Relaxed surfaces of InSnCuSe4 (I-4)

Miller indices refer to the conventional cell with roughly a = 5.7 Å, c = 11.1 Å. A slab's termination, or an adsorbate's site, needn't be the most stable one. Unless it was free, the lattice is the bulk crystal's, which may come from another functional.

A (001) slab (6 Cu, 6 In, 24 Se and 6 Sn atoms), relaxed in r2SCAN+rVV10 with the first 24 atoms held:
42
Lattice="8.0216 0 0 0 8.0216 0 0 0 31.3827" pbc="T T F"
Se 1.974 0.089 11.645
Se 2.037 3.922 11.645
Se 5.985 4.099 11.645
Se 6.048 7.933 11.645
Cu 6.016 2.005 12.851
Cu 2.005 6.016 12.851
Se 0.089 2.037 14.057
Se 3.922 1.974 14.057
Se 4.099 6.048 14.057
Se 7.933 5.985 14.057
In 0 0 15.691
Sn 4.011 0 15.691
Sn 0 4.011 15.691
In 4.011 4.011 15.691
Se 5.985 0.089 17.326
Se 6.048 3.922 17.326
Se 1.974 4.099 17.326
Se 2.037 7.933 17.326
Cu 2.005 2.005 18.532
Cu 6.016 6.016 18.532
Se 4.099 2.037 19.738
Se 7.933 1.974 19.738
Se 0.089 6.048 19.738
Se 3.922 5.985 19.738
Cu 6.016 6.016 8.293
Se 8.005 1.943 8.352
Se 4.028 2.068 8.352
Se 0.223 6.027 8.401
Se 3.788 6.005 8.401
Sn 0.006 0.059 10.008
In 4.011 0.106 10.008
In 0 3.905 10.008
Sn 4.005 3.952 10.008
In 3.904 0 21.375
In 0.106 4.011 21.375
Sn 3.951 4.017 21.375
Sn 0.059 8.016 21.375
Se 1.943 0.017 23.031
Se 2.068 3.994 23.031
Se 6.006 4.234 22.982
Se 6.027 7.798 22.982
Cu 6.016 2.005 23.089

A (121) slab (10 Cu, 10 In, 40 Se and 10 Sn atoms), relaxed in r2SCAN+rVV10 with the first 26 atoms held:
70
Lattice="10.6163 0 0 0.0187 13.9082 0 0 0 26.7186" pbc="T T F"
Se 3.069 1.382 11.145
Se 3.078 8.336 11.145
Se 6.721 2.158 11.95
Se 6.73 9.112 11.95
Sn 6.07 4.633 12.121
Sn 6.08 11.587 12.121
Se 0.196 3.597 12.386
Se 0.205 10.551 12.386
Cu 9.863 5.791 12.74
Cu 9.873 12.745 12.74
Se 3.671 4.439 13.005
Se 3.68 11.393 13.005
In 3.04 6.95 13.359
In 3.049 13.904 13.359
Se 7.624 6.017 13.62
Se 7.633 12.971 13.62
Se 0.66 6.793 14.426
Se 0.669 13.747 14.426
Sn 10.616 2.313 14.597
Sn 10.626 9.267 14.597
Se 4.742 1.278 14.862
Se 4.751 8.232 14.862
Cu 3.793 3.472 15.216
Cu 3.802 10.426 15.216
Se 8.217 2.12 15.48
Se 8.226 9.074 15.48
Se 1.555 8.111 7.239
Se 2.274 1.398 7.45
Sn 7.987 8.211 7.819
Se 5.343 8.84 7.836
Se 4.71 1.948 7.895
Cu 0.36 9.828 8.149
Cu 0.741 2.888 8.238
Se 9.101 3.284 8.383
Se 8.854 10.564 8.662
In 4.522 10.97 8.94
Se 2.006 11.46 8.894
In 4.356 4.176 9.098
Se 1.908 4.586 9.489
Sn 1.478 7.13 9.508
Sn 1.569 0.008 9.617
Se 6.18 5.822 9.824
Se 6.1 12.819 9.857
Cu 5.254 1.295 10.185
Cu 5.321 8.156 10.18
Se 9.699 6.823 10.5
Se 9.814 13.715 10.516
In 9.118 2.396 10.728
In 9.112 9.329 10.947
In 7.673 4.655 15.894
In 7.525 11.578 15.911
Se 1.574 3.67 16.086
Se 1.513 10.386 16.315
Se 5.276 4.457 16.885
Se 5.117 11.37 16.911
Sn 4.665 6.954 17.123
Sn 4.763 13.9 17.098
Se 9.42 5.84 17.34
Cu 8.55 8.167 17.605
Cu 8.81 1.753 17.732
Se 8.709 12.997 17.746
In 0.828 8.369 17.913
In 1.167 2.099 18.132
Se 2.475 6.497 18.318
Se 6.877 0.446 18.567
Se 6.297 8.193 18.605
Se 2.872 0.296 18.748
Se 9.894 2.481 19.635
Sn 8.236 6.431 19.711
Se 9.685 8.814 19.678

A (323) slab (8 Cu, 8 In, 32 Se and 8 Sn atoms), relaxed in r2SCAN+rVV10 with the first 21 atoms held:
56
Lattice="10.6163 0 0 -4.5646 11.8503 0 0 0 25.7433" pbc="T T F"
Cu 5.299 8.837 10.946
Se 6.224 11.069 10.891
Se 6.768 0.744 10.971
In 1.506 10.099 11.309
Se 3.092 1.62 11.528
Se -0.932 3.264 11.846
Sn 9.101 0.774 12.036
Se 6.233 4.268 12.344
Cu 5.308 2.036 12.399
Se 2.213 5.794 12.424
In 1.515 3.299 12.762
Se -1.463 6.669 12.981
Se 5.129 8.313 13.299
Sn 4.546 5.823 13.488
Se 1.678 9.318 13.797
Cu 0.753 7.086 13.852
Se -2.342 10.844 13.876
In -3.04 8.348 14.215
Se 4.598 11.719 14.434
Se 5.139 1.513 14.752
Sn -0.009 10.873 14.941
Se 8.401 0.17 7.133
Se -3.313 9.43 7.465
Sn 2.165 10.132 7.646
Se 4.544 0.273 7.819
Se 0.938 2.185 7.981
Se 8.369 4.327 8.339
In 6.001 11.587 8.347
Se 4.117 4.488 8.419
Cu -1.555 10.46 8.353
Sn 3.287 2.166 9.034
Se -0.417 5.787 8.971
Cu -0.428 3.27 9.549
Se 6.634 7.6 9.514
In 6.219 4.886 9.789
Se 3.049 8.691 9.834
Sn -1.61 7.462 10.56
Se -1.015 9.942 10.584
Se 1.676 2.584 15.239
Cu 0.757 0.337 15.299
Se 8.423 4.03 15.406
In 7.59 1.602 15.684
Se 4.554 5.048 15.95
Cu 6.831 5.589 16.167
Se 0.508 6.582 16.226
In 2.969 7.072 16.452
Se -2.89 7.691 16.708
Sn 0.059 3.942 16.906
Se 3.921 9.367 16.984
Se -0.074 10.044 17.37
Cu 2.15 10.728 17.613
Se -3.871 11.837 17.718
In 3.2 0.441 17.812
Se 7.057 1.061 18.276
Sn 6.267 9.187 18.397
Se 4.951 2.155 18.57

A (100) slab (4 Cu, 4 In, 16 Se and 4 Sn atoms), relaxed in r2SCAN+rVV10:
28
Lattice="5.6721 0 0 0 11.3618 0 0 0 25.8541" pbc="T T F"
Se 5.105 2.107 7.057
Se 1.272 3.629 7.361
Sn 5.353 5.761 8.295
Cu 3.207 2.714 8.652
In 5.208 0.844 9.331
Se 1.41 7.182 9.835
Se 4.288 9.862 10.006
Se 4.466 4.108 10.177
Se 1.808 1.621 10.26
In 2.698 5.567 11.342
Cu 5.658 8.368 11.41
Sn 2.844 11.132 11.721
Se 1.407 3.821 12.846
Se 4.155 7.136 12.904
Se 4.353 1.455 12.951
Se 1.429 9.502 13.009
Sn 5.664 5.451 14.134
Cu 2.85 2.687 14.444
In 0.139 11.248 14.512
Se 1.028 7.302 15.594
Se 4.043 9.789 15.677
Se 4.221 4.181 15.848
Se 1.427 1.501 16.019
In 3.3 6.525 16.523
Cu 5.301 8.395 17.202
Sn 3.156 0.081 17.559
Se 1.565 9.31 18.493
Se 3.403 7.788 18.797

A (233) slab (8 Cu, 8 In, 32 Se and 8 Sn atoms), relaxed in r2SCAN+rVV10 with the first 22 atoms held:
56
Lattice="10.6163 0 0 4.5646 11.8503 0 0 0 26.3123" pbc="T T F"
Se 11.51 6.031 10.98
Se 7.557 4.36 11.252
Sn 4.555 0.977 11.528
Se 3.905 3.433 11.878
Cu 5.327 11.565 11.892
Se 10.43 1.935 12.003
In 12.15 10.303 12.255
Se 6.955 0.982 12.433
Se 7.566 11.161 12.705
Sn 4.565 7.778 12.981
Cu 11.388 6.515 13.344
Se 14.53 10.234 13.331
Se 10.439 8.735 13.456
In 7.595 5.253 13.708
Se 6.964 7.782 13.886
Se 3.011 6.111 14.158
Sn 10.626 2.728 14.434
Cu 6.833 1.466 14.797
Se 9.975 5.184 14.784
Se 5.884 3.686 14.909
In 3.04 0.203 15.161
Se 2.409 2.733 15.338
Se 9.188 5.455 7.508
Se 5.311 4.609 7.885
Sn 2.677 5.25 8.026
Cu 10.12 3.416 8.119
Sn 13.64 10.963 8.076
Se 1.749 2.805 8.347
In 6.216 2.343 8.63
Se 8.649 1.686 8.813
Se 4.463 0.392 9.021
Se 5.397 11.239 9.433
Cu 10.13 10.263 9.503
Se 12.264 9.436 9.809
Sn 9.126 5.981 9.906
In 6.143 8.913 9.958
Cu 5.331 4.69 10.323
Se 8.625 8.53 10.257
Se 4.473 7.015 10.515
In 1.496 3.48 10.845
Se 9.045 1.041 15.526
Sn 10.611 9.378 15.967
Se 5.444 0.07 16.206
Cu 7.174 7.73 16.192
In 3.095 6.943 16.655
Se 5.877 10.957 16.815
Se 12.969 9.37 16.939
Se 9.168 7.88 17.312
Sn 5.985 4.451 17.359
Cu 1.714 2.813 17.61
In 9.614 2.266 17.729
Se 5.529 6.946 17.685
Se 2.1 5.04 18.369
Se 1.056 0.745 18.512
Se 3.936 3.538 18.741
Se 7.923 3.768 18.895

A (215) slab (14 Cu, 14 In, 56 Se and 14 Sn atoms), relaxed in r2SCAN+rVV10 with the first 36 atoms held:
98
Lattice="10.6163 0 0 -4.5365 20.3435 0 0 0 26.1879" pbc="T T F"
Cu 0.753 6.887 10.978
Cu 3.793 17.059 10.978
Se 5.865 3.67 11.311
Se -1.711 13.842 11.311
In 7.576 5.643 11.401
In 0 15.815 11.401
Se 2.39 2.643 11.503
Se 5.43 12.815 11.503
Se 9.054 1.116 12.234
Sn -0.009 3.156 12.248
Se 1.477 11.288 12.234
Sn 3.031 13.328 12.248
Se -2.175 10.169 12.25
Se 0.865 20.341 12.25
Cu 6.814 1.912 12.671
Cu -0.762 12.084 12.671
Se 4.35 8.868 13.003
Se -3.226 19.04 13.003
In 3.021 0.669 13.094
In 6.061 10.841 13.094
Se 0.875 7.841 13.195
Se 3.915 18.012 13.195
Se 3.886 5.195 13.943
Se 7.538 6.313 13.927
Sn -1.525 8.353 13.94
Se 6.926 15.366 13.943
Se -0.038 16.485 13.927
Sn 1.515 18.525 13.94
Cu 5.299 7.11 14.363
Cu -2.278 17.282 14.363
Se -0.205 3.893 14.696
Se 2.835 14.065 14.696
In 1.506 5.866 14.787
In 4.546 16.038 14.787
Se 6.936 2.866 14.888
Se -0.64 13.038 14.888
Se -2.049 14.83 7.079
Se 5.277 4.617 7.25
Se 3.979 14.885 7.416
Se 1.084 3.389 7.752
In 6.207 13.96 7.873
Sn 4.999 17.389 7.882
Se 8.407 2.312 8.081
Se 0.93 12.374 8.097
Se 7.201 11.571 8.275
In 3.011 4.705 8.524
Cu 6.221 6.219 8.505
Cu -1.437 16.456 8.481
Se 4.385 0.891 8.841
Se 3.798 9.842 8.813
Sn 6.077 2.697 8.911
Sn -1.321 13.041 8.875
Se -3.657 20.197 8.913
Cu 2.282 1.946 9.149
Se 3.026 18.622 9.298
Se -0.172 8.425 9.457
In 9.019 0.398 9.7
Cu 5.292 11.405 9.674
In 1.338 10.408 9.754
Se 7.061 7.769 9.887
Se -0.528 17.923 9.907
Se 6.065 16.325 10.234
Se -0.663 4.963 10.558
Sn 4.563 8.128 10.551
Se 2.379 15.151 10.578
Sn -3.013 18.36 10.556
Se 2.997 6.092 10.713
Cu 0.759 1.896 15.447
Se 9.98 0.022 15.615
Se 2.995 1.255 15.644
Sn 4.505 3.319 15.588
Se 2.434 10.307 15.638
Se 5.928 11.507 15.608
Sn 7.533 13.49 15.595
Cu 3.662 12.331 16.257
Se -1.771 9.107 16.38
In 0.058 10.967 16.369
Se 1.4 19.336 16.41
In 7.732 0.953 16.498
Se 5.353 8.171 16.57
Se -2.071 18.296 16.571
Cu 2.654 17.51 17.061
Cu -0.701 7.184 17.206
In 6.107 5.895 17.327
Se 1.523 6.501 17.28
In -1.331 16.01 17.337
Se 4.767 16.65 17.301
Sn 2.967 8.761 17.796
Sn 6.158 18.913 17.756
Se 1.167 15.82 17.927
Se 4.547 4.017 18.008
Se -2.964 14.204 18.013
Se 9.478 3.623 18.141
Sn 1.93 13.36 18.14
Se 8.447 5.798 18.414
Se 4.306 13.044 18.468
Se 0.152 11.765 18.842
Se 8.059 1.954 18.887

A (125) slab (7 Cu, 7 In, 28 Se and 7 Sn atoms), relaxed in r2SCAN+rVV10 with the first 18 atoms held:
49
Lattice="10.6163 0 0 3.0399 10.1718 0 0 0 26.0732" pbc="T T F"
Cu 3.802 1.251 10.978
Se 1.587 0.389 11.412
In 6.08 4.529 11.401
Se 3.633 3.614 11.455
Se 6.252 7.031 12.133
Sn 7.595 0.913 12.248
Se 8.302 10.02 12.298
Cu 9.873 4.191 12.671
Se 7.657 3.329 13.105
Se 9.703 6.554 13.147
In 12.15 7.469 13.094
Se 12.322 9.971 13.825
Sn 3.049 3.853 13.94
Se 11.333 2.789 13.991
Cu 5.327 7.131 14.363
In 4.565 0.237 14.787
Se 3.111 6.269 14.797
Se 5.157 9.494 14.84
Se 0.787 1.402 7.304
Se 3.121 5.034 7.366
Sn 2.832 2.685 7.888
Se 5.172 8.025 8.134
Cu 5.186 5.669 8.202
Sn 9.297 5.103 8.295
Se 4.885 1.381 8.712
In 7.426 9.023 8.902
Se 6.826 4.197 8.955
Se 8.178 0.659 9.74
Se 9.246 7.467 9.673
In 10.591 1.66 9.778
Cu 11.32 8.522 9.931
Se 10.717 4.138 10.394
Se 2.228 6.927 10.606
Sn 4.482 8.12 10.635
Se 4.898 2.765 15.36
Se 6.811 5.663 15.632
Sn 9.138 6.747 15.651
Cu 11.191 9.96 15.845
In 10.723 3.191 16.531
Se 9.089 9.166 16.522
Se 8.669 1.688 17.266
Cu 3.759 3.351 17.276
Se 10.63 5.633 17.327
Sn 4.616 9.988 17.326
In 5.581 6.407 17.795
Se 12.658 9.664 17.759
Se 1.901 2.19 18.137
Se 3.879 5.023 18.83
Se 6.073 8.668 18.873

A (323) slab (16 Cu, 16 In, 64 Se and 16 Sn atoms), relaxed in r2SCAN+rVV10 with the first 42 atoms held:
112
Lattice="12.699 0 0 -5.0671 19.8136 0 0 0 25.9626" pbc="T T F"
Se 11.908 0.12 10.891
Cu 10.158 1.786 10.946
Se 3.025 10.027 10.891
Cu 1.275 11.693 10.946
Se 2.078 3.323 10.971
Se 5.894 13.23 10.971
In 0 4.871 11.309
In 3.816 14.778 11.309
Se 4.216 6.439 11.528
Se 8.032 16.346 11.528
Se 7.197 9.603 11.846
Se -1.686 19.51 11.846
Sn 1.267 1.136 12.036
Sn 5.083 11.043 12.036
Se 5.558 2.556 12.344
Se 9.374 12.463 12.344
Cu 3.808 4.221 12.399
Se 8.427 5.759 12.424
Cu 7.624 14.128 12.399
Se -0.456 15.666 12.424
In 6.349 7.307 12.762
In -2.534 17.214 12.762
Se -2.134 8.875 12.981
Se 1.682 18.781 12.981
Se 9.73 2.132 13.299
Se 0.847 12.039 13.299
Sn 7.616 3.572 13.488
Sn -1.267 13.478 13.488
Se -0.791 4.992 13.797
Se 3.025 14.898 13.797
Cu 10.158 6.657 13.852
Se 2.078 8.195 13.876
Cu 1.275 16.564 13.852
Se 5.894 18.101 13.876
In 0 9.743 14.215
In 3.816 19.65 14.215
Se 0.4 1.403 14.434
Se 4.216 11.31 14.434
Se 3.381 4.568 14.752
Se 7.197 14.475 14.752
Sn 1.267 6.007 14.941
Sn 5.083 15.914 14.941
Se 3.958 11.77 6.772
Se 0.64 2.126 7.033
Se 4.999 19.303 7.365
Se 3.155 5.077 7.698
Sn 3.526 14.155 7.717
Sn -0.334 4.329 7.827
Se 6.38 15.283 7.932
Se -3.365 18.227 7.976
Se 5.911 8.271 8.078
In 12.422 0.134 8.327
Cu 5.321 17.328 8.33
Se 4.831 0.684 8.357
In 4.26 10.146 8.614
Se 7.903 11.475 8.551
Cu 1.431 6.103 8.717
Se 7.056 4.6 8.806
Se -1.978 14.65 8.757
Se 0.465 18.238 8.922
Sn 8.605 15.983 9.046
Sn 4.997 6.056 9.092
Se 9.249 7.57 9.426
Se 8.536 0.954 9.497
Cu 7.726 9.384 9.475
Se -0.557 10.871 9.548
Cu -1.849 19.102 9.539
In 6.258 2.397 9.802
In -2.735 12.39 9.753
Se 10.736 3.938 9.937
Se 1.928 13.816 9.87
Se 0.736 7.285 10.543
Sn -1.491 8.665 10.488
Se 4.565 17.16 10.545
Sn 2.468 18.647 10.544
Se 5.536 7.42 15.229
Se 4.587 0.646 15.264
Se -3.234 17.353 15.252
Cu 7.677 18.99 15.304
Cu 3.727 9.101 15.429
Se 8.357 10.625 15.624
In 2.572 2.224 15.752
In 6.288 12.232 15.767
Se -2.065 13.791 15.945
Se 6.857 3.859 15.956
Cu 6.586 1.523 16.136
Se 0.869 17.115 16.201
Se 9.807 7.04 16.25
Cu -2.201 11.479 16.26
In 0.34 14.686 16.438
In 9.301 4.53 16.501
Sn 7.566 8.331 16.5
Se 8.284 0.019 16.723
Se -0.657 9.804 16.724
Se 2.115 12.949 16.88
Sn -1.405 18.52 16.873
Se 11.264 3.098 17.157
Se 4.251 16.334 17.337
Se 0.858 6.329 17.47
Cu 4.039 14.022 17.597
Cu 0.712 3.997 17.738
In 3.31 7.305 17.668
Se 3.502 9.844 17.735
Se 7.432 19.147 17.724
In 6.796 16.682 17.863
Se 2.055 2.241 18.231
Se 5.905 12.876 18.326
Sn 10.264 0.839 18.369
Sn 1.112 10.937 18.401
Se 7.713 14.418 18.644
Se 5.366 6.2 18.746
Se 6.692 8.119 18.929

A (323) slab (16 Cu, 16 In, 64 Se and 16 Sn atoms), relaxed in r2SCAN+rVV10 with the first 42 atoms held:
112
Lattice="12.699 0 0 -5.0671 19.8136 0 0 0 25.9626" pbc="T T F"
Se 11.908 0.12 10.891
Cu 10.158 1.786 10.946
Se 3.025 10.027 10.891
Cu 1.275 11.693 10.946
Se 2.078 3.323 10.971
Se 5.894 13.23 10.971
In 0 4.871 11.309
In 3.816 14.778 11.309
Se 4.216 6.439 11.528
Se 8.032 16.346 11.528
Se 7.197 9.603 11.846
Se -1.686 19.51 11.846
Sn 1.267 1.136 12.036
Sn 5.083 11.043 12.036
Se 5.558 2.556 12.344
Se 9.374 12.463 12.344
Cu 3.808 4.221 12.399
Se 8.427 5.759 12.424
Cu 7.624 14.128 12.399
Se -0.456 15.666 12.424
In 6.349 7.307 12.762
In -2.534 17.214 12.762
Se -2.134 8.875 12.981
Se 1.682 18.781 12.981
Se 9.73 2.132 13.299
Se 0.847 12.039 13.299
Sn 7.616 3.572 13.488
Sn -1.267 13.478 13.488
Se -0.791 4.992 13.797
Se 3.025 14.898 13.797
Cu 10.158 6.657 13.852
Se 2.078 8.195 13.876
Cu 1.275 16.564 13.852
Se 5.894 18.101 13.876
In 0 9.743 14.215
In 3.816 19.65 14.215
Se 0.4 1.403 14.434
Se 4.216 11.31 14.434
Se 3.381 4.568 14.752
Se 7.197 14.475 14.752
Sn 1.267 6.007 14.941
Sn 5.083 15.914 14.941
Se 3.914 11.747 6.766
Se 0.725 2.096 7.114
Se 5.125 19.167 7.221
Se 3.151 5.085 7.677
Sn 3.532 14.13 7.733
Sn -0.313 4.287 7.837
Se 6.433 15.173 7.954
Se -3.335 18.184 7.987
Se 5.903 8.257 8.075
In 12.424 0.073 8.31
Cu 5.357 17.221 8.275
Se 4.813 0.7 8.371
In 4.26 10.139 8.613
Se 7.938 11.363 8.56
Cu 1.427 6.098 8.709
Se 7.055 4.609 8.813
Se -1.958 14.607 8.783
Se 0.481 18.259 8.906
Sn 4.988 6.043 9.091
Sn -4.07 15.947 9.056
Se 9.358 7.575 9.289
Se 8.514 0.978 9.495
Cu 7.727 9.249 9.494
Se -0.535 10.857 9.548
Cu -1.827 19.071 9.547
In -2.734 12.345 9.747
In 6.283 2.393 9.812
Se 10.738 3.931 9.943
Se 1.921 13.812 9.874
Sn -1.453 8.653 10.496
Se 4.558 17.149 10.489
Sn 2.48 18.671 10.535
Se 0.768 7.273 10.555
Se 5.534 7.418 15.228
Se 4.584 0.65 15.261
Se -3.231 17.355 15.255
Cu 7.68 18.986 15.299
Cu 3.726 9.101 15.429
Se 8.356 10.622 15.628
In 2.568 2.228 15.754
In 6.287 12.23 15.765
Se -2.064 13.79 15.946
Se 6.858 3.866 15.954
Cu 6.582 1.526 16.136
Se 0.873 17.114 16.206
Se 9.808 7.037 16.251
Cu -2.202 11.478 16.261
In 0.34 14.685 16.44
In 9.306 4.526 16.501
Sn 7.563 8.327 16.5
Se 8.28 0.025 16.725
Se -0.66 9.801 16.722
Se 2.115 12.948 16.881
Sn -1.398 18.523 16.87
Se 11.266 3.088 17.153
Se 4.249 16.333 17.338
Se 0.848 6.329 17.469
Cu 4.039 14.021 17.599
Cu 0.709 3.995 17.741
In 3.301 7.304 17.67
Se 3.499 9.841 17.737
Se 7.432 19.144 17.721
In 6.791 16.68 17.869
Se 2.074 2.257 18.238
Se 5.908 12.877 18.326
Sn 10.266 0.834 18.374
Sn 1.11 10.936 18.401
Se 7.715 14.418 18.645
Se 5.357 6.194 18.742
Se 6.688 8.108 18.929

A (103) slab (4 Cu, 4 In, 16 Se and 4 Sn atoms), relaxed in r2SCAN+rVV10 with the first 12 atoms held:
28
Lattice="5.6721 0 0 -2.8361 10.2305 0 0 0 26.4381" pbc="T T F"
Sn 2.836 3.95 10.869
Se 1.378 5.967 11.488
Cu 2.836 7.886 11.657
Se 1.333 9.769 11.85
In 0 1.592 12.444
Se 4.295 3.749 12.969
Se -1.333 7.343 13.469
Sn 0 9.464 14.019
Se 1.378 1.25 14.638
Cu 2.836 3.169 14.806
Se 1.333 5.052 14.999
In 2.836 7.105 15.594
Se 1.456 6.671 7.223
Se 4.317 0.64 7.736
Sn 2.462 8.713 8.23
Se 4.136 4.229 8.653
Cu -0.295 2.253 9.01
In -0.031 6.24 9.307
Se -1.299 8.504 9.862
Se 1.552 1.787 10.326
Se 1.534 9.328 16.066
Se 4.399 2.594 16.571
Sn -0.035 4.779 17.185
Cu -0.295 8.861 17.428
Se -1.441 6.83 17.775
In 2.392 2.26 18.21
Se 1.358 0.108 18.721
Se 1.452 4.441 19.179

A (114) slab (5 Cu, 5 In, 20 Se and 5 Sn atoms), relaxed in r2SCAN+rVV10 with the first 14 atoms held:
35
Lattice="8.0216 0 0 4.0108 9.8295 0 0 0 25.1902" pbc="T T F"
Sn 4.011 6.566 10.873
In 8.022 6.566 10.873
Se 8.11 9.173 11.03
Se 3.922 9.122 11.066
Se 1.974 2.421 11.806
Se 6.048 2.276 11.909
Cu 2.005 0.015 12.032
In 4.011 3.293 13.191
Sn 8.022 3.293 13.191
Se 4.099 5.9 13.348
Se 7.933 5.849 13.384
Se 9.996 8.977 14.124
Se 6.048 8.833 14.227
Cu 10.027 6.572 14.35
Se 10.023 9.18 7.165
Se 6.069 8.957 7.278
Cu 10.038 7.256 8.311
Sn 3.957 0.149 8.566
In 0.105 0.192 8.576
Se 3.973 2.65 8.707
Se 8.079 2.734 8.651
Se 5.981 5.669 9.509
Se 10.054 5.434 9.624
Cu 6.052 3.164 9.666
Sn 4.01 0.048 15.493
In 3.997 9.726 15.61
Se 3.823 2.589 15.719
Se 8.101 2.557 15.654
Cu 5.973 3.414 16.041
Se 10.17 5.548 16.566
Se 5.779 5.685 16.576
In 8.014 6.725 17.073
Se 8.034 9.125 17.913
Se 3.985 9.159 18.065
Sn 3.921 6.558 18.394

A (321) slab (14 Cu, 14 In, 56 Se and 14 Sn atoms), relaxed in r2SCAN+rVV10 with the first 40 atoms held:
98
Lattice="6.9541 0 0 -2.2704 33.7327 0 0 0 25.9096" pbc="T T F"
Se 3.612 6.867 10.948
Se -1.001 23.733 10.948
Sn 2.342 15.913 11.066
Sn 4.684 32.779 11.066
Se -0.132 16.542 11.311
Se 2.21 33.408 11.311
Se 1.401 9.923 11.632
Se 3.742 26.79 11.632
In 4.641 2.229 11.845
In 0.029 19.095 11.845
Se 2.131 2.95 11.93
Se 4.473 19.817 11.93
Cu 1.178 12.253 12.234
Cu 3.52 29.119 12.234
Se 5.939 13.232 12.506
Se 1.327 30.098 12.506
Sn 2.328 5.411 12.624
Sn 4.669 22.278 12.624
Se -0.146 6.041 12.869
Se 2.196 22.907 12.869
Se 3.728 16.288 13.19
Se -0.884 33.155 13.19
In 0.014 8.594 13.403
In 2.356 25.46 13.403
Se 4.458 9.315 13.489
Se -0.154 26.182 13.489
Cu 1.164 1.752 13.793
Cu 3.506 18.618 13.793
Se 5.925 2.73 14.065
Se 1.313 19.597 14.065
Sn 4.655 11.776 14.182
Sn 0.043 28.643 14.182
Se 2.181 12.406 14.428
Se 4.523 29.272 14.428
Se 3.714 5.787 14.748
Se -0.898 22.653 14.748
In 2.342 14.959 14.962
Se -0.168 15.68 15.047
In 4.684 31.825 14.962
Se 2.174 32.547 15.047
Se 3.653 0.92 6.925
Se -0.957 17.783 6.925
Se 2.799 4.822 7.086
Se 5.129 21.679 7.088
Cu 4.524 16.022 7.903
Cu -0.089 32.889 7.904
Se 5.803 14.056 8.13
Se 1.19 30.923 8.13
In 0.214 16.227 8.616
In 2.554 33.095 8.615
Sn 3.291 2.864 8.706
Sn 5.625 19.723 8.709
Se 0.384 0.253 8.832
Se 2.727 17.118 8.832
Se -0.311 7.177 8.899
Se 2.031 24.044 8.902
In 2.046 6.285 8.965
In 4.387 23.15 8.966
Sn 0.099 9.796 9.327
Sn 2.442 26.663 9.326
Se 4.54 10.301 9.639
Se -0.071 27.167 9.639
Se 5.704 3.491 9.844
Se 1.088 20.357 9.841
In 4.764 12.796 10.224
In 0.151 29.662 10.224
Se 2.19 13.451 10.394
Se 4.531 30.317 10.393
Cu 5.753 5.736 10.688
Cu 1.138 22.6 10.688
Cu 3.426 8.102 15.355
Cu -1.186 24.969 15.355
Se 1.219 9.07 15.655
Se 3.561 25.937 15.655
Sn 4.661 1.283 15.841
Sn 0.049 18.15 15.841
Se 2.158 1.925 15.994
Se 4.5 18.792 15.994
Se 5.968 12.191 16.274
Se 1.355 29.058 16.274
Se -0.058 5.313 16.409
Cu 5.288 14.406 16.37
Se 2.284 22.18 16.409
Cu 0.675 31.273 16.37
In 2.381 4.471 16.546
In 4.723 21.337 16.546
Se 3.513 15.548 17.148
Se -1.1 32.414 17.148
Sn 0.129 7.643 17.637
Se 4.32 7.877 17.588
Sn 2.47 24.51 17.636
Se -0.292 24.744 17.588
Cu 5.368 4.101 17.733
Cu 0.755 20.968 17.733
Se 5.664 1.854 18.049
Se 1.052 18.721 18.049
Se 3.81 5.67 18.482
Se -0.802 22.537 18.482

A (321) slab (14 Cu, 14 In, 56 Se and 14 Sn atoms), relaxed in r2SCAN+rVV10 with the first 40 atoms held:
98
Lattice="6.9541 0 0 -2.2704 33.7327 0 0 0 25.9096" pbc="T T F"
Se 3.612 6.867 10.948
Se -1.001 23.733 10.948
Sn 2.342 15.913 11.066
Sn 4.684 32.779 11.066
Se -0.132 16.542 11.311
Se 2.21 33.408 11.311
Se 1.401 9.923 11.632
Se 3.742 26.79 11.632
In 4.641 2.229 11.845
In 0.029 19.095 11.845
Se 2.131 2.95 11.93
Se 4.473 19.817 11.93
Cu 1.178 12.253 12.234
Cu 3.52 29.119 12.234
Se 5.939 13.232 12.506
Se 1.327 30.098 12.506
Sn 2.328 5.411 12.624
Sn 4.669 22.278 12.624
Se -0.146 6.041 12.869
Se 2.196 22.907 12.869
Se 3.728 16.288 13.19
Se -0.884 33.155 13.19
In 0.014 8.594 13.403
In 2.356 25.46 13.403
Se 4.458 9.315 13.489
Se -0.154 26.182 13.489
Cu 1.164 1.752 13.793
Cu 3.506 18.618 13.793
Se 5.925 2.73 14.065
Se 1.313 19.597 14.065
Sn 4.655 11.776 14.182
Sn 0.043 28.643 14.182
Se 2.181 12.406 14.428
Se 4.523 29.272 14.428
Se 3.714 5.787 14.748
Se -0.898 22.653 14.748
In 2.342 14.959 14.962
Se -0.168 15.68 15.047
In 4.684 31.825 14.962
Se 2.174 32.547 15.047
Se 3.64 0.945 6.945
Se -0.973 17.811 6.945
Se 2.858 4.874 7.064
Se 5.198 21.739 7.065
Cu 4.517 16.031 7.912
Cu -0.094 32.897 7.912
Se 5.799 14.067 8.131
Se 1.187 30.933 8.13
In 0.204 16.24 8.619
In 2.547 33.107 8.619
Sn 3.3 2.916 8.698
Sn -1.311 19.782 8.698
Se 0.374 0.257 8.831
Se 2.715 17.124 8.831
In 2.056 6.314 8.947
Se -0.308 7.181 8.888
In 4.397 23.181 8.947
Se 2.034 24.048 8.888
Sn 0.121 9.812 9.305
Sn 2.463 26.679 9.305
Se 4.554 10.296 9.643
Se -0.058 27.163 9.643
Se 5.709 3.499 9.851
Se 1.098 20.365 9.852
In 4.764 12.789 10.22
In 0.152 29.657 10.22
Se 2.191 13.451 10.394
Se 4.533 30.318 10.394
Cu 5.761 5.75 10.683
Cu 1.15 22.617 10.682
Cu 3.423 8.102 15.354
Cu -1.189 24.968 15.354
Se 1.216 9.064 15.657
Se 3.558 25.93 15.657
Sn 4.66 1.282 15.835
Sn 0.048 18.148 15.835
Se 2.161 1.931 15.997
Se 4.502 18.798 15.997
Se 5.943 12.158 16.297
Se 1.331 29.024 16.297
Se -0.048 5.328 16.416
Cu 5.304 14.377 16.37
Se 2.294 22.195 16.416
Cu 0.692 31.243 16.37
In 2.381 4.475 16.548
In 4.723 21.341 16.548
Se 3.527 15.532 17.141
Se -1.086 32.398 17.141
Se 4.327 7.863 17.585
Se -0.285 24.729 17.585
Cu 5.397 4.088 17.729
Sn 0.146 7.652 17.669
Cu 0.785 20.954 17.729
Sn 2.488 24.519 17.669
Se 5.686 1.844 18.04
Se 1.074 18.71 18.04
Se 3.832 5.655 18.48
Se -0.78 22.521 18.48
